Relaxed surfaces of BaPtSn (P213)

Miller indices refer to the conventional cell with roughly a = 7.2 Å. A slab's termination, or an adsorbate's site, needn't be the most stable one. Unless it was free, the lattice is the bulk crystal's, which may come from another functional.

A (110) slab with H added as an adsorbate (8 Ba, 1 H, 8 Pt and 8 Sn atoms), relaxed in RPBE with the first 12 atoms held:
25
Lattice="7.2705 0 0 0 10.282 0 0 0 25.4486" pbc="T T F"
Ba 6.107 7.957 6.962
Sn 2.571 6.7 7.37
Ba 4.885 3.424 7.711
Pt 6.713 0.864 8.069
Sn 1.26 2.756 8.391
Pt 0.604 5.323 8.432
Pt 4.131 7.611 9.329
Sn 4.641 10.22 9.341
Pt 3.013 1.853 10.148
Ba 1.164 9.348 10.111
Sn 6.07 6.013 10.22
Ba 2.466 5.181 11.145
Ba 6.089 2.528 11.805
Sn 2.419 1.653 12.726
Pt 6.616 5.859 12.804
Ba 4.813 8.599 12.894
Sn 1.116 7.7 13.55
Pt 0.492 0.019 13.582
Pt 4.189 2.424 14.504
Sn 4.736 5.022 14.466
Pt 3.022 6.906 15.198
Ba 1.185 4.382 15.292
Sn 6.213 1.066 15.481
Ba 2.4 10.103 16.057
H 3.106 7.379 16.77

A (110) slab with H added as an adsorbate (8 Ba, 1 H, 8 Pt and 8 Sn atoms), relaxed in RPBE with the first 12 atoms held:
25
Lattice="7.2705 0 0 0 10.282 0 0 0 25.4486" pbc="T T F"
Ba 6.107 7.957 6.962
Sn 2.571 6.7 7.37
Ba 4.885 3.424 7.711
Pt 6.713 0.864 8.069
Sn 1.26 2.756 8.391
Pt 0.604 5.323 8.432
Pt 4.131 7.611 9.329
Sn 4.641 10.22 9.341
Pt 3.013 1.853 10.148
Ba 1.164 9.348 10.111
Sn 6.07 6.013 10.22
Ba 2.466 5.181 11.145
Ba 6.14 2.523 11.762
Sn 2.544 1.692 12.76
Pt 6.632 5.826 12.798
Ba 4.789 8.621 12.845
Pt 0.565 0.053 13.483
Sn 1.025 7.72 13.568
Sn 4.828 4.886 14.476
Pt 4.029 2.376 14.851
Pt 3.072 6.825 14.899
Sn 6.24 1.072 15.339
Ba 1.187 4.316 15.358
Ba 2.348 10.015 16.052
H 3.077 2.442 16.247

A (110) slab with CO added as an adsorbate (8 Ba, 1 C, 1 O, 8 Pt and 8 Sn atoms), relaxed in RPBE with the first 12 atoms held:
26
Lattice="7.2705 0 0 0 10.282 0 0 0 25.4486" pbc="T T F"
Ba 6.107 7.957 6.962
Sn 2.571 6.7 7.37
Ba 4.885 3.424 7.711
Pt 6.713 0.864 8.069
Sn 1.26 2.756 8.391
Pt 0.604 5.323 8.432
Pt 4.131 7.611 9.329
Sn 4.641 10.22 9.341
Pt 3.013 1.853 10.148
Ba 1.164 9.348 10.111
Sn 6.07 6.013 10.22
Ba 2.466 5.181 11.145
Ba 6.086 2.545 11.77
Sn 2.393 1.643 12.71
Pt 6.617 5.882 12.805
Ba 4.852 8.653 12.888
Pt 0.491 10.274 13.599
Sn 1.145 7.668 13.654
Sn 4.694 5 14.375
Pt 4.181 2.414 14.472
Ba 1.084 4.271 15.254
Pt 3.056 6.91 15.385
Sn 6.195 1.067 15.487
Ba 2.367 10.214 16.06
C 3.561 7.155 17.174
O 3.817 7.283 18.317

A (110) slab (8 Ba, 8 Pt and 8 Sn atoms), relaxed in RPBE with the first 12 atoms held:
24
Lattice="7.2705 0 0 0 10.282 0 0 0 25.4486" pbc="T T F"
Ba 6.107 7.957 6.962
Sn 2.571 6.7 7.37
Ba 4.885 3.424 7.711
Pt 6.713 0.864 8.069
Sn 1.26 2.756 8.391
Pt 0.604 5.323 8.432
Pt 4.131 7.611 9.329
Sn 4.641 10.22 9.341
Pt 3.013 1.853 10.148
Ba 1.164 9.348 10.111
Sn 6.07 6.013 10.22
Ba 2.466 5.181 11.145
Ba 6.102 2.528 11.806
Sn 2.434 1.694 12.731
Pt 6.641 5.855 12.804
Ba 4.8 8.638 12.835
Pt 0.493 0.094 13.616
Sn 1.009 7.768 13.604
Pt 4.236 2.381 14.519
Sn 4.889 4.949 14.563
Pt 3.076 6.846 14.884
Ba 1.248 4.291 15.243
Sn 6.209 1.01 15.575
Ba 2.47 10.03 15.988
